Relaxed structures from a DFT study of an adlayer of NO on Mo(321)

They can include metastable forms and reference structures, such as a clean host or a free molecule. Learned potentials proposed many of the starting structures, and made any amorphous part.

A slab (Mo66N7O7), relaxed in rev-vdW-DF2 with the first 30 atoms held:
80
Lattice="9.9571 0 0 -1.9914 11.1768 0 0 0 25" pbc="T T F"
Mo 0 0 6
Mo 7.966 1.863 6
Mo 5.974 3.726 6
Mo 3.983 5.588 6
Mo 1.991 7.451 6
Mo 0 9.314 6
Mo 2.987 0.532 6.841
Mo 0.996 2.395 6.841
Mo 8.961 4.258 6.841
Mo 6.97 6.121 6.841
Mo 4.978 7.983 6.841
Mo 2.987 9.846 6.841
Mo 5.974 1.065 7.683
Mo 3.983 2.927 7.683
Mo 1.991 4.79 7.683
Mo 0 6.653 7.683
Mo 7.966 8.516 7.683
Mo 5.974 10.379 7.683
Mo 8.961 1.597 8.525
Mo 6.97 3.46 8.525
Mo 4.978 5.322 8.525
Mo 2.987 7.185 8.525
Mo 0.996 9.048 8.525
Mo -0.996 10.911 8.525
Mo 3.983 0.266 9.366
Mo 1.991 2.129 9.366
Mo 0 3.992 9.366
Mo 7.966 5.854 9.366
Mo 5.974 7.717 9.366
Mo 3.983 9.58 9.366
Mo 6.974 0.812 10.187
Mo 4.967 2.669 10.219
Mo 3.007 4.511 10.175
Mo 1.009 6.387 10.224
Mo -0.976 8.236 10.175
Mo 6.965 10.109 10.206
Mo 8 3.16 11.027
Mo 0.02 10.64 11.005
Mo 0.042 1.323 11.077
Mo 5.984 5.019 11.073
Mo 4.007 6.912 11.058
Mo 2.03 8.766 11.07
Mo 5.022 0.003 11.907
Mo 3.031 1.868 11.9
Mo 1.021 3.691 11.911
Mo -0.989 5.566 11.863
Mo 6.982 7.447 11.874
Mo 4.963 9.318 11.929
Mo 8.085 0.478 12.719
Mo 2.062 6.03 12.655
Mo 8.073 9.688 12.696
Mo 6.016 2.326 12.788
Mo 0.045 7.96 12.79
Mo 4.046 4.237 12.9
Mo 6.997 4.864 13.421
Mo 5.013 6.716 13.531
Mo 0.99 10.457 13.478
Mo 1.045 0.979 13.629
Mo 8.843 2.985 13.65
Mo 2.936 8.477 13.683
N 7.361 1.691 14.288
Mo 7.849 7.141 14.312
N 7.335 10.853 14.304
Mo 1.746 3.399 14.366
Mo -0.028 5.632 14.392
N 1.411 7.067 14.388
Mo 5.926 9.347 14.427
Mo 3.911 1.741 14.512
Mo 3.989 11.022 14.466
N 3.695 3.739 14.839
N 2.191 10.334 15.035
N -0.172 3.739 15.23
O 0.112 0.341 15.284
O 2.274 7.514 15.348
N 5.625 7.535 15.258
O 7.116 1.155 15.523
O 4.486 0.213 15.934
O 4.301 3.108 15.912
O 6.82 7.913 15.917
O 0.757 4.406 16.012

A slab (Mo66N10O10), relaxed in rev-vdW-DF2 with the first 30 atoms held:
86
Lattice="9.9571 0 0 -1.9914 11.1768 0 0 0 25" pbc="T T F"
Mo 0 0 6
Mo 7.966 1.863 6
Mo 5.974 3.726 6
Mo 3.983 5.588 6
Mo 1.991 7.451 6
Mo 0 9.314 6
Mo 2.987 0.532 6.841
Mo 0.996 2.395 6.841
Mo 8.961 4.258 6.841
Mo 6.97 6.121 6.841
Mo 4.978 7.983 6.841
Mo 2.987 9.846 6.841
Mo 5.974 1.065 7.683
Mo 3.983 2.927 7.683
Mo 1.991 4.79 7.683
Mo 0 6.653 7.683
Mo 7.966 8.516 7.683
Mo 5.974 10.379 7.683
Mo 8.961 1.597 8.525
Mo 6.97 3.46 8.525
Mo 4.978 5.322 8.525
Mo 2.987 7.185 8.525
Mo 0.996 9.048 8.525
Mo -0.996 10.911 8.525
Mo 3.983 0.266 9.366
Mo 1.991 2.129 9.366
Mo 0 3.992 9.366
Mo 7.966 5.854 9.366
Mo 5.974 7.717 9.366
Mo 3.983 9.58 9.366
Mo 6.983 0.801 10.159
Mo 4.979 2.666 10.208
Mo 2.997 4.534 10.194
Mo 0.988 6.382 10.188
Mo -1.008 8.25 10.182
Mo 6.962 10.121 10.188
Mo 7.992 3.21 11.038
Mo 0.017 10.622 11.042
Mo 0.03 1.316 11.059
Mo 6.002 5.063 11.051
Mo 3.993 6.93 11.075
Mo 2.008 8.763 11.076
Mo 2.976 11.15 11.842
Mo 2.993 1.871 11.939
Mo 1.027 3.742 11.922
Mo -0.975 5.601 11.925
Mo 6.979 7.438 11.902
Mo 4.994 9.322 11.916
Mo 8.049 0.563 12.728
Mo 6.097 2.3 12.674
Mo 4.136 4.228 12.744
Mo 0.09 7.931 12.718
Mo 7.996 9.77 12.73
Mo 2.113 6.068 12.778
Mo 0.954 1.049 13.615
Mo 9.069 3.024 13.623
Mo 6.96 4.758 13.712
Mo 4.973 6.762 13.701
Mo 0.891 10.503 13.68
Mo 2.894 8.631 13.777
N -0.667 9.129 14.219
Mo 3.871 11.088 14.181
N 5.416 3.425 14.278
N 3.389 5.374 14.293
N 1.378 7.272 14.3
N 7.295 11.023 14.272
Mo 3.808 1.864 14.445
Mo 1.938 3.623 14.527
Mo 7.785 7.42 14.51
Mo -0.256 5.654 14.56
Mo 5.724 9.438 14.574
N 0.396 2.358 15.059
N 8.357 4.234 15.102
N 6.31 6.126 15.101
N 4.274 8.062 15.134
N 2.212 11.146 15.286
O 1.749 9.821 15.436
O 5.093 2.934 15.535
O -1.023 8.753 15.488
O 3.057 4.944 15.552
O 0.974 6.867 15.55
O 6.931 10.694 15.565
O 1.026 2.839 16.158
O 8.908 4.779 16.207
O 6.885 6.713 16.175
O 4.807 8.656 16.222

A slab (Mo66N10O10), relaxed in rev-vdW-DF2 with the first 30 atoms held:
86
Lattice="9.9571 0 0 -1.9914 11.1768 0 0 0 25" pbc="T T F"
Mo 0 0 6
Mo 7.966 1.863 6
Mo 5.974 3.726 6
Mo 3.983 5.588 6
Mo 1.991 7.451 6
Mo 0 9.314 6
Mo 2.987 0.532 6.841
Mo 0.996 2.395 6.841
Mo 8.961 4.258 6.841
Mo 6.97 6.121 6.841
Mo 4.978 7.983 6.841
Mo 2.987 9.846 6.841
Mo 5.974 1.065 7.683
Mo 3.983 2.927 7.683
Mo 1.991 4.79 7.683
Mo 0 6.653 7.683
Mo 7.966 8.516 7.683
Mo 5.974 10.379 7.683
Mo 8.961 1.597 8.525
Mo 6.97 3.46 8.525
Mo 4.978 5.322 8.525
Mo 2.987 7.185 8.525
Mo 0.996 9.048 8.525
Mo -0.996 10.911 8.525
Mo 3.983 0.266 9.366
Mo 1.991 2.129 9.366
Mo 0 3.992 9.366
Mo 7.966 5.854 9.366
Mo 5.974 7.717 9.366
Mo 3.983 9.58 9.366
Mo 6.972 0.807 10.182
Mo 4.972 2.667 10.188
Mo 2.981 4.525 10.184
Mo 0.997 6.38 10.181
Mo -0.994 8.254 10.183
Mo 6.971 10.123 10.183
Mo 5.991 5.047 11.044
Mo 2.021 8.768 11.038
Mo 0.02 1.335 11.06
Mo 7.983 3.188 11.072
Mo 4.008 6.909 11.081
Mo 0.029 10.639 11.067
Mo 4.991 0.025 11.887
Mo 2.992 1.868 11.92
Mo 0.999 3.729 11.944
Mo 8.954 5.581 11.916
Mo 6.97 7.477 11.891
Mo 4.984 9.338 11.917
Mo 6.106 2.354 12.732
Mo 2.101 6.055 12.731
Mo 0.102 7.896 12.716
Mo 8.085 9.804 12.725
Mo 8.107 0.476 12.751
Mo 4.075 4.172 12.75
Mo 0.962 10.397 13.632
Mo 0.971 1.147 13.725
Mo 6.877 4.957 13.662
Mo 4.912 6.702 13.658
Mo 2.92 8.662 13.657
Mo 8.914 3.039 13.756
N 7.391 1.674 14.286
N 5.376 3.521 14.273
N 3.389 5.392 14.283
N 1.406 7.261 14.261
Mo 7.711 7.473 14.349
N -0.572 9.108 14.258
N 7.374 10.96 14.29
Mo 3.75 11.161 14.338
Mo 3.798 1.799 14.532
Mo -0.209 5.628 14.535
Mo 5.782 9.253 14.536
Mo 1.723 3.775 14.561
N 2.342 0.49 15.105
N 8.19 4.42 15.121
N 4.236 8.032 15.092
N 0.305 2.439 15.16
O 6.923 1.146 15.461
O 4.996 3.082 15.514
O 2.992 4.994 15.528
O 1.023 6.872 15.515
O -1.033 8.622 15.454
O 6.989 10.524 15.527
O 2.969 1.005 16.198
O 0.876 3.002 16.244
O 8.728 5.104 16.185
O 4.827 8.63 16.188

A slab (Mo66N10O10), relaxed in rev-vdW-DF2 with the first 30 atoms held:
86
Lattice="9.9571 0 0 -1.9914 11.1768 0 0 0 25" pbc="T T F"
Mo 0 0 6
Mo 7.966 1.863 6
Mo 5.974 3.726 6
Mo 3.983 5.588 6
Mo 1.991 7.451 6
Mo 0 9.314 6
Mo 2.987 0.532 6.841
Mo 0.996 2.395 6.841
Mo 8.961 4.258 6.841
Mo 6.97 6.121 6.841
Mo 4.978 7.983 6.841
Mo 2.987 9.846 6.841
Mo 5.974 1.065 7.683
Mo 3.983 2.927 7.683
Mo 1.991 4.79 7.683
Mo 0 6.653 7.683
Mo 7.966 8.516 7.683
Mo 5.974 10.379 7.683
Mo 8.961 1.597 8.525
Mo 6.97 3.46 8.525
Mo 4.978 5.322 8.525
Mo 2.987 7.185 8.525
Mo 0.996 9.048 8.525
Mo -0.996 10.911 8.525
Mo 3.983 0.266 9.366
Mo 1.991 2.129 9.366
Mo 0 3.992 9.366
Mo 7.966 5.854 9.366
Mo 5.974 7.717 9.366
Mo 3.983 9.58 9.366
Mo 6.969 0.803 10.22
Mo 4.994 2.658 10.173
Mo 2.989 4.514 10.201
Mo 1.002 6.394 10.192
Mo -1.005 8.254 10.199
Mo 6.968 10.117 10.173
Mo -0.003 1.34 11.041
Mo 7.983 3.19 11.042
Mo 5.994 5.072 11.045
Mo 0.008 10.63 11.042
Mo 4.009 6.918 11.052
Mo 1.993 8.777 11.052
Mo 4.979 0.006 11.928
Mo 2.991 1.84 11.886
Mo 1.01 3.733 11.923
Mo -0.971 5.584 11.896
Mo 6.998 7.493 11.928
Mo 4.979 9.297 11.888
Mo 8.039 0.422 12.716
Mo 6.074 2.424 12.748
Mo 4.111 4.119 12.704
Mo 2.131 6.051 12.732
Mo 8.036 9.898 12.742
Mo 0.081 7.922 12.77
Mo 1.061 1.18 13.617
Mo 7.085 4.915 13.61
Mo 8.925 2.882 13.7
Mo 4.966 6.599 13.702
Mo 2.981 8.581 13.67
Mo 0.966 10.407 13.691
N 7.351 1.621 14.285
N 3.451 5.274 14.275
N 1.37 7.226 14.26
N -0.674 9.172 14.289
Mo 3.855 1.793 14.377
Mo 5.772 9.226 14.386
Mo -0.089 5.552 14.518
Mo 5.721 0.082 14.569
Mo 1.724 3.777 14.568
Mo 7.699 7.611 14.591
N 2.304 0.571 15.083
N 0.345 2.378 15.108
N 8.327 4.28 15.067
N 6.373 6.136 15.094
N 4.282 7.947 15.094
N 2.323 9.865 15.116
O 3.094 4.852 15.546
O 1.031 6.868 15.54
O 7.024 1.207 15.577
O -1.039 8.836 15.585
O 2.967 1.196 16.076
O 8.904 4.842 16.146
O 4.911 8.583 16.094
O 0.896 2.923 16.207
O 6.892 6.688 16.207
O 2.884 10.411 16.209

A slab (Mo66N12O12), relaxed in rev-vdW-DF2 with the first 30 atoms held:
90
Lattice="9.9571 0 0 -1.9914 11.1768 0 0 0 25" pbc="T T F"
Mo 0 0 6
Mo 7.966 1.863 6
Mo 5.974 3.726 6
Mo 3.983 5.588 6
Mo 1.991 7.451 6
Mo 0 9.314 6
Mo 2.987 0.532 6.841
Mo 0.996 2.395 6.841
Mo 8.961 4.258 6.841
Mo 6.97 6.121 6.841
Mo 4.978 7.983 6.841
Mo 2.987 9.846 6.841
Mo 5.974 1.065 7.683
Mo 3.983 2.927 7.683
Mo 1.991 4.79 7.683
Mo 0 6.653 7.683
Mo 7.966 8.516 7.683
Mo 5.974 10.379 7.683
Mo 8.961 1.597 8.525
Mo 6.97 3.46 8.525
Mo 4.978 5.322 8.525
Mo 2.987 7.185 8.525
Mo 0.996 9.048 8.525
Mo -0.996 10.911 8.525
Mo 3.983 0.266 9.366
Mo 1.991 2.129 9.366
Mo 0 3.992 9.366
Mo 7.966 5.854 9.366
Mo 5.974 7.717 9.366
Mo 3.983 9.58 9.366
Mo 6.966 0.802 10.184
Mo 4.974 2.665 10.184
Mo 2.983 4.528 10.184
Mo 0.992 6.39 10.184
Mo -1 8.253 10.185
Mo 6.965 10.116 10.184
Mo 0.015 1.327 11.05
Mo 7.981 3.19 11.049
Mo 5.99 5.053 11.05
Mo 3.999 6.916 11.05
Mo 2.007 8.778 11.05
Mo 0.015 10.641 11.05
Mo 4.994 0.002 11.917
Mo 3.002 1.865 11.917
Mo 1.01 3.728 11.918
Mo -0.981 5.59 11.917
Mo 6.986 7.453 11.917
Mo 4.994 9.316 11.917
Mo 8.081 0.477 12.735
Mo 6.089 2.339 12.735
Mo 4.098 4.203 12.735
Mo 2.107 6.065 12.735
Mo 0.116 7.928 12.735
Mo 8.081 9.791 12.736
Mo 0.975 1.152 13.691
Mo 8.941 3.014 13.691
Mo 6.95 4.877 13.691
Mo 4.959 6.74 13.691
Mo 2.967 8.603 13.692
Mo 0.976 10.466 13.692
N 7.369 1.665 14.268
N 5.378 3.528 14.268
N 3.387 5.39 14.267
N 1.396 7.254 14.267
N -0.596 9.116 14.268
N 7.368 10.979 14.268
Mo 5.743 0.049 14.544
Mo 3.751 1.913 14.543
Mo 1.76 3.774 14.543
Mo -0.231 5.637 14.542
Mo 7.737 7.501 14.544
Mo 5.743 9.364 14.543
N 2.31 0.585 15.121
N 0.318 2.447 15.121
N 8.285 4.31 15.121
N 6.294 6.174 15.121
N 4.302 8.036 15.121
N 2.311 9.899 15.121
O 6.986 1.274 15.522
O 4.994 3.136 15.521
O 3.004 5 15.521
O 1.012 6.861 15.52
O -0.979 8.725 15.523
O 6.986 10.588 15.522
O 2.878 1.146 16.203
O 0.886 3.007 16.203
O 8.852 4.871 16.203
O 6.862 6.733 16.203
O 4.871 8.596 16.203
O 2.878 10.459 16.203

A slab (Mo66N12O12), relaxed in rev-vdW-DF2 with the first 30 atoms held:
90
Lattice="9.9571 0 0 -1.9914 11.1768 0 0 0 25" pbc="T T F"
Mo 0 0 6
Mo 7.966 1.863 6
Mo 5.974 3.726 6
Mo 3.983 5.588 6
Mo 1.991 7.451 6
Mo 0 9.314 6
Mo 2.987 0.532 6.841
Mo 0.996 2.395 6.841
Mo 8.961 4.258 6.841
Mo 6.97 6.121 6.841
Mo 4.978 7.983 6.841
Mo 2.987 9.846 6.841
Mo 5.974 1.065 7.683
Mo 3.983 2.927 7.683
Mo 1.991 4.79 7.683
Mo 0 6.653 7.683
Mo 7.966 8.516 7.683
Mo 5.974 10.379 7.683
Mo 8.961 1.597 8.525
Mo 6.97 3.46 8.525
Mo 4.978 5.322 8.525
Mo 2.987 7.185 8.525
Mo 0.996 9.048 8.525
Mo -0.996 10.911 8.525
Mo 3.983 0.266 9.366
Mo 1.991 2.129 9.366
Mo 0 3.992 9.366
Mo 7.966 5.854 9.366
Mo 5.974 7.717 9.366
Mo 3.983 9.58 9.366
Mo 6.969 0.801 10.179
Mo 4.971 2.662 10.178
Mo 2.986 4.524 10.181
Mo 0.99 6.392 10.179
Mo -0.997 8.257 10.185
Mo 6.971 10.115 10.182
Mo 0.034 1.323 11.041
Mo 7.981 3.194 11.037
Mo 5.987 5.056 11.04
Mo 3.994 6.93 11.054
Mo 2.014 8.769 11.081
Mo 0.039 10.634 11.092
Mo 3.012 1.861 11.934
Mo 1.017 3.73 11.901
Mo -0.992 5.586 11.902
Mo 6.972 7.452 11.903
Mo 4.982 9.32 11.931
Mo 2.994 11.165 11.933
Mo 8.111 0.492 12.707
Mo 6.077 2.359 12.714
Mo 4.102 4.227 12.719
Mo 2.098 6.05 12.724
Mo 0.088 7.921 12.715
Mo 8.063 9.784 12.732
Mo 0.978 1.147 13.684
Mo 8.966 3.032 13.66
Mo 6.915 4.88 13.681
Mo 4.944 6.777 13.689
Mo 2.859 8.584 13.834
Mo 0.999 10.42 13.807
N 7.396 1.721 14.217
N 1.352 7.188 14.249
N -0.646 9.1 14.24
N 5.374 3.537 14.262
N 3.393 5.411 14.258
N 7.393 10.991 14.266
Mo 5.929 0.072 14.452
Mo 3.698 1.954 14.542
Mo 1.813 3.749 14.535
Mo -0.302 5.638 14.527
Mo 7.746 7.466 14.525
Mo 5.745 9.404 14.555
N 2.3 0.58 15.149
N 0.332 2.465 15.098
N 8.25 4.288 15.102
N 6.268 6.176 15.11
N 4.305 8.07 15.147
N 2.602 10.291 15.327
O 7.034 1.336 15.49
O 4.982 3.151 15.512
O 3.013 5.017 15.512
O 0.975 6.807 15.512
O -0.996 8.716 15.508
O 7.011 10.618 15.524
O 1.742 9.333 15.565
O 2.867 1.139 16.229
O 0.896 3.025 16.187
O 8.817 4.847 16.188
O 6.847 6.741 16.186
O 4.867 8.644 16.229

A slab (Mo66N12O12), relaxed in rev-vdW-DF2 with the first 30 atoms held:
90
Lattice="9.9571 0 0 -1.9914 11.1768 0 0 0 25" pbc="T T F"
Mo 0 0 6
Mo 7.966 1.863 6
Mo 5.974 3.726 6
Mo 3.983 5.588 6
Mo 1.991 7.451 6
Mo 0 9.314 6
Mo 2.987 0.532 6.841
Mo 0.996 2.395 6.841
Mo 8.961 4.258 6.841
Mo 6.97 6.121 6.841
Mo 4.978 7.983 6.841
Mo 2.987 9.846 6.841
Mo 5.974 1.065 7.683
Mo 3.983 2.927 7.683
Mo 1.991 4.79 7.683
Mo 0 6.653 7.683
Mo 7.966 8.516 7.683
Mo 5.974 10.379 7.683
Mo 8.961 1.597 8.525
Mo 6.97 3.46 8.525
Mo 4.978 5.322 8.525
Mo 2.987 7.185 8.525
Mo 0.996 9.048 8.525
Mo -0.996 10.911 8.525
Mo 3.983 0.266 9.366
Mo 1.991 2.129 9.366
Mo 0 3.992 9.366
Mo 7.966 5.854 9.366
Mo 5.974 7.717 9.366
Mo 3.983 9.58 9.366
Mo 6.965 0.803 10.188
Mo 4.982 2.662 10.18
Mo 2.983 4.531 10.186
Mo 0.987 6.397 10.18
Mo -1.002 8.258 10.184
Mo 6.961 10.111 10.185
Mo 0.024 1.312 11.047
Mo 5.995 5.049 11.04
Mo 3.99 6.913 11.049
Mo 2.005 8.782 11.048
Mo 7.996 3.183 11.066
Mo 0.012 10.647 11.061
Mo 4.989 0 11.921
Mo 3.002 1.877 11.92
Mo 1.002 3.737 11.881
Mo -0.982 5.599 11.912
Mo 6.971 7.451 11.924
Mo 4.988 9.311 11.917
Mo 8.073 0.46 12.734
Mo 6.094 2.328 12.741
Mo 4.134 4.194 12.732
Mo 2.097 6.076 12.735
Mo 0.109 7.931 12.737
Mo 8.076 9.794 12.744
Mo 8.931 2.978 13.64
Mo 0.956 1.194 13.683
Mo 6.948 4.861 13.682
Mo 4.963 6.725 13.686
Mo 2.951 8.585 13.697
Mo 0.969 10.469 13.694
N 7.372 1.652 14.276
N 5.38 3.511 14.279
N 3.282 5.298 14.264
N 1.381 7.247 14.276
N -0.606 9.119 14.274
N 7.367 10.98 14.272
Mo 1.777 3.74 14.422
Mo 5.747 0.025 14.543
Mo 3.776 1.904 14.537
Mo -0.262 5.611 14.529
Mo 7.756 7.481 14.546
Mo 5.726 9.354 14.542
N 2.287 0.598 15.105
N 8.283 4.252 15.099
N 6.303 6.159 15.111
N 4.297 8.013 15.117
N 2.3 9.891 15.122
N 0.521 2.617 15.432
O 6.981 1.258 15.525
O 4.997 3.135 15.536
O 0.991 6.839 15.517
O -0.978 8.722 15.529
O 6.973 10.578 15.518
O 2.941 4.928 15.551
O 2.84 1.188 16.183
O 8.867 4.801 16.185
O 6.875 6.712 16.198
O 4.865 8.571 16.202
O 2.864 10.456 16.205
O 0.024 2.198 16.453

A slab (Mo66N13O13), relaxed in rev-vdW-DF2 with the first 30 atoms held:
92
Lattice="9.9571 0 0 -1.9914 11.1768 0 0 0 25" pbc="T T F"
Mo 0 0 6
Mo 7.966 1.863 6
Mo 5.974 3.726 6
Mo 3.983 5.588 6
Mo 1.991 7.451 6
Mo 0 9.314 6
Mo 2.987 0.532 6.841
Mo 0.996 2.395 6.841
Mo 8.961 4.258 6.841
Mo 6.97 6.121 6.841
Mo 4.978 7.983 6.841
Mo 2.987 9.846 6.841
Mo 5.974 1.065 7.683
Mo 3.983 2.927 7.683
Mo 1.991 4.79 7.683
Mo 0 6.653 7.683
Mo 7.966 8.516 7.683
Mo 5.974 10.379 7.683
Mo 8.961 1.597 8.525
Mo 6.97 3.46 8.525
Mo 4.978 5.322 8.525
Mo 2.987 7.185 8.525
Mo 0.996 9.048 8.525
Mo -0.996 10.911 8.525
Mo 3.983 0.266 9.366
Mo 1.991 2.129 9.366
Mo 0 3.992 9.366
Mo 7.966 5.854 9.366
Mo 5.974 7.717 9.366
Mo 3.983 9.58 9.366
Mo 6.951 0.798 10.186
Mo 4.966 2.671 10.177
Mo 2.982 4.52 10.182
Mo 0.99 6.401 10.178
Mo -1.004 8.262 10.188
Mo 6.969 10.127 10.177
Mo 7.976 3.196 11.049
Mo 5.988 5.05 11.043
Mo 2.005 8.79 11.049
Mo -0.002 1.329 11.067
Mo 3.993 6.918 11.053
Mo 0.009 10.652 11.074
Mo 5.007 0.006 11.903
Mo 3.004 1.845 11.941
Mo 1.033 3.741 11.906
Mo -0.985 5.602 11.904
Mo 6.989 7.452 11.905
Mo 4.993 9.318 11.854
Mo 6.082 2.331 12.734
Mo 4.109 4.21 12.724
Mo 2.097 6.063 12.723
Mo 0.098 7.949 12.723
Mo 8.061 9.814 12.742
Mo 8.05 0.481 12.787
Mo 0.937 1.138 13.729
Mo 9.016 3.067 13.655
Mo 6.928 4.879 13.694
Mo 4.937 6.72 13.663
Mo 2.87 8.702 13.736
Mo 0.973 10.458 13.748
N 7.441 1.832 14.224
N 1.407 7.262 14.233
N 5.377 3.521 14.265
N 3.37 5.405 14.261
N -0.608 9.149 14.25
Mo 5.822 9.213 14.338
N 7.307 11.032 14.296
Mo 3.684 1.908 14.53
Mo 1.857 3.743 14.548
Mo -0.252 5.672 14.512
Mo 7.723 7.479 14.543
N 2.845 10.555 14.842
N 4.255 8.093 15.044
N 0.343 2.483 15.123
N 8.302 4.341 15.094
N 6.27 6.16 15.118
N 2.294 0.573 15.164
O 1.983 9.609 15.411
O 4.956 3.122 15.501
O 3.014 5.036 15.532
O 1.021 6.881 15.488
O -1.021 8.77 15.502
O 7.153 1.812 15.597
O 6.755 10.628 15.58
Mo 6.633 -0.001 15.714
O 4.812 8.812 16.086
O 2.894 1.078 16.248
O 0.928 3.041 16.201
O 8.86 4.893 16.187
O 6.808 6.757 16.203
N 4.34 11.037 17.483
O 4.136 10.873 18.624

A slab (Mo66N13O13), relaxed in rev-vdW-DF2 with the first 30 atoms held:
92
Lattice="9.9571 0 0 -1.9914 11.1768 0 0 0 25" pbc="T T F"
Mo 0 0 6
Mo 7.966 1.863 6
Mo 5.974 3.726 6
Mo 3.983 5.588 6
Mo 1.991 7.451 6
Mo 0 9.314 6
Mo 2.987 0.532 6.841
Mo 0.996 2.395 6.841
Mo 8.961 4.258 6.841
Mo 6.97 6.121 6.841
Mo 4.978 7.983 6.841
Mo 2.987 9.846 6.841
Mo 5.974 1.065 7.683
Mo 3.983 2.927 7.683
Mo 1.991 4.79 7.683
Mo 0 6.653 7.683
Mo 7.966 8.516 7.683
Mo 5.974 10.379 7.683
Mo 8.961 1.597 8.525
Mo 6.97 3.46 8.525
Mo 4.978 5.322 8.525
Mo 2.987 7.185 8.525
Mo 0.996 9.048 8.525
Mo -0.996 10.911 8.525
Mo 3.983 0.266 9.366
Mo 1.991 2.129 9.366
Mo 0 3.992 9.366
Mo 7.966 5.854 9.366
Mo 5.974 7.717 9.366
Mo 3.983 9.58 9.366
Mo 6.959 0.798 10.193
Mo 4.967 2.663 10.192
Mo 2.986 4.523 10.187
Mo 0.992 6.398 10.176
Mo -1.013 8.251 10.177
Mo 6.963 10.126 10.173
Mo 7.982 3.205 11.042
Mo 5.981 5.056 11.05
Mo 1.986 8.794 11.044
Mo 0.011 10.641 11.049
Mo 0.021 1.327 11.077
Mo 3.989 6.913 11.066
Mo 5.009 0.019 11.922
Mo 1.058 3.741 11.899
Mo -0.974 5.596 11.893
Mo 6.967 7.455 11.916
Mo 4.975 9.312 11.86
Mo 3.027 1.854 11.972
Mo 6.132 2.351 12.731
Mo 4.111 4.178 12.749
Mo 2.103 6.07 12.721
Mo 0.063 7.908 12.719
Mo 8.014 9.796 12.703
Mo 8.051 0.474 12.78
Mo 0.952 1.108 13.603
Mo 9.017 3.063 13.627
Mo 0.807 10.453 13.646
Mo 6.949 4.925 13.692
Mo 4.889 6.75 13.703
Mo 2.807 8.722 13.695
N 7.481 1.836 14.246
N 5.457 3.587 14.247
N 1.388 7.261 14.232
N -0.668 9.111 14.229
N 3.369 5.378 14.28
N 7.337 11.039 14.272
Mo 5.763 9.274 14.386
Mo 1.78 3.729 14.51
Mo -0.181 5.622 14.514
Mo 7.649 7.542 14.567
Mo 4.003 1.586 14.671
N 2.696 10.661 14.697
N 4.178 8.177 15.045
N 0.357 2.386 15.073
N 8.32 4.343 15.074
N 6.238 6.181 15.132
O 1.836 9.698 15.307
O 4.975 3.181 15.449
O 2.963 4.993 15.526
O 1.026 6.891 15.497
O -1.039 8.792 15.51
O 6.783 10.663 15.516
O 7.24 1.868 15.607
Mo 6.399 0.129 15.664
O 4.663 8.979 16.091
N 3.083 1.201 16.22
O 0.914 2.953 16.166
O 8.883 4.888 16.174
O 6.765 6.781 16.222
O 2.558 0.87 17.212
N 5.886 0.095 17.383
O 5.539 0.07 18.506

A slab (Mo66N14O14), relaxed in rev-vdW-DF2 with the first 30 atoms held:
94
Lattice="9.9571 0 0 -1.9914 11.1768 0 0 0 25" pbc="T T F"
Mo 0 0 6
Mo 7.966 1.863 6
Mo 5.974 3.726 6
Mo 3.983 5.588 6
Mo 1.991 7.451 6
Mo 0 9.314 6
Mo 2.987 0.532 6.841
Mo 0.996 2.395 6.841
Mo 8.961 4.258 6.841
Mo 6.97 6.121 6.841
Mo 4.978 7.983 6.841
Mo 2.987 9.846 6.841
Mo 5.974 1.065 7.683
Mo 3.983 2.927 7.683
Mo 1.991 4.79 7.683
Mo 0 6.653 7.683
Mo 7.966 8.516 7.683
Mo 5.974 10.379 7.683
Mo 8.961 1.597 8.525
Mo 6.97 3.46 8.525
Mo 4.978 5.322 8.525
Mo 2.987 7.185 8.525
Mo 0.996 9.048 8.525
Mo -0.996 10.911 8.525
Mo 3.983 0.266 9.366
Mo 1.991 2.129 9.366
Mo 0 3.992 9.366
Mo 7.966 5.854 9.366
Mo 5.974 7.717 9.366
Mo 3.983 9.58 9.366
Mo 6.954 0.805 10.184
Mo 4.965 2.673 10.172
Mo 2.985 4.515 10.175
Mo 0.981 6.387 10.181
Mo -1.005 8.258 10.19
Mo 6.969 10.13 10.172
Mo 5.988 5.053 11.043
Mo 3.981 6.921 11.047
Mo 1.998 8.797 11.04
Mo -0.008 1.335 11.074
Mo 7.974 3.202 11.053
Mo 0.006 10.654 11.071
Mo 5.008 9.324 11.841
Mo 5 0.014 11.892
Mo 3.001 1.847 11.943
Mo 1.027 3.73 11.898
Mo -0.984 5.599 11.926
Mo 6.993 7.456 11.911
Mo 6.068 2.325 12.724
Mo 4.112 4.208 12.725
Mo 2.083 6.054 12.71
Mo 0.091 7.927 12.716
Mo 8.072 9.812 12.739
Mo 8.055 0.495 12.778
Mo 4.911 6.726 13.649
Mo 0.922 1.158 13.722
Mo 8.976 3.14 13.714
Mo 6.896 4.877 13.653
Mo 2.917 8.775 13.712
Mo 0.934 10.467 13.743
N 1.531 7.361 14.134
N 7.422 1.803 14.21
N 5.375 3.515 14.271
N 3.347 5.407 14.253
N -0.611 9.123 14.256
Mo 5.866 9.21 14.331
N 7.298 11.031 14.289
Mo 3.665 1.9 14.532
Mo 1.852 3.752 14.537
Mo 7.702 7.428 14.561
Mo -0.284 5.709 14.852
N 2.799 10.588 14.865
N 4.273 8.113 15.022
N 0.308 2.507 15.12
N 6.208 6.138 15.098
N 2.258 0.576 15.162
N 8.073 4.2 15.308
O 1.133 7.012 15.376
O 1.944 9.61 15.392
O 4.944 3.112 15.499
O 3.005 5.04 15.532
O -1.039 8.763 15.504
O 7.077 1.681 15.552
O 6.788 10.617 15.574
Mo 4.6 11.058 15.732
O 4.836 8.79 16.094
O 2.846 1.078 16.25
O 0.878 3.084 16.199
O 6.736 6.706 16.203
O 7.644 3.859 16.392
N -0.588 5.665 16.663
N 4.301 11 17.506
O -0.947 5.522 17.757
O 4.097 10.842 18.649
